Relaxed crystal structures

K2Bi3 (Fmmm), relaxed in r2SCAN+rVV10:
{"group": "Fmmm", "cell": {"a": 8.903, "b": 11.006, "c": 15.915}, "sites": [["K", "8f", 0.25, 0.25, 0.25], ["K", "8h", 0, 0.2199, 0], ["Bi", "8i", 0, 0, 0.1847], ["Bi", "16n", 0.2047, 0, 0.4067]]}

KBi (P21/c), relaxed in r2SCAN+rVV10:
{"group": "P2_1/c", "cell": {"a": 7.218, "b": 7.183, "c": 13.545, "beta": 114.23}, "sites": [["K", "4e", 0.2268, 0.4076, 0.3283], ["K", "4e", 0.2451, 0.67, 0.0392], ["Bi", "4e", 0.3115, 0.9065, 0.2901], ["Bi", "4e", 0.308, 0.1717, 0.1145]]}

K2NaAlBi2 (Ibam), relaxed in r2SCAN+rVV10:
{"group": "Ibam", "cell": {"a": 7.137, "b": 16.015, "c": 7.058}, "sites": [["K", "8j", 0.2342, 0.3302, 0], ["Na", "4b", 0.5, 0, 0.25], ["Al", "4a", 0, 0, 0.25], ["Bi", "8j", 0.2089, 0.1023, 0]]}

KCaBi (Pnma), relaxed in r2SCAN+rVV10:
{"group": "Pnma", "cell": {"a": 8.993, "b": 5.306, "c": 9.36}, "sites": [["K", "4c", 0.0115, 0.25, 0.673], ["Ca", "4c", 0.1468, 0.25, 0.0775], ["Bi", "4c", 0.7891, 0.25, 0.1064]]}

K2NaYBi2 (Ibam), relaxed in r2SCAN+rVV10:
{"group": "Ibam", "cell": {"a": 7.426, "b": 16.539, "c": 7.478}, "sites": [["K", "8j", 0.2166, 0.322, 0], ["Na", "4b", 0.5, 0, 0.25], ["Y", "4a", 0, 0, 0.25], ["Bi", "8j", 0.23, 0.106, 0]]}

NaCaBi (P4/nmm), relaxed in r2SCAN+rVV10:
{"group": "P4/nmm", "origin": 2, "cell": {"a": 5.199, "c": 7.931}, "sites": [["Na", "2c", 0.25, 0.25, 0.6255], ["Ca", "2a", 0.75, 0.25, 0], ["Bi", "2c", 0.25, 0.25, 0.2314]]}

KCaBi (F-43m), relaxed in r2SCAN+rVV10:
{"group": "F-43m", "cell": {"a": 7.853}, "sites": [["Bi", "4a", 0, 0, 0], ["Ca", "4c", 0.25, 0.25, 0.25], ["K", "4d", 0.75, 0.75, 0.75]]}

KCaBi (P-62m), relaxed in r2SCAN+rVV10:
{"group": "P-62m", "cell": {"a": 8.523, "c": 5.265}, "sites": [["K", "3f", 0.5749, 0, 0], ["Ca", "3g", 0.2662, 0, 0.5], ["Bi", "1a", 0, 0, 0], ["Bi", "2d", "1/3", "2/3", 0.5]]}
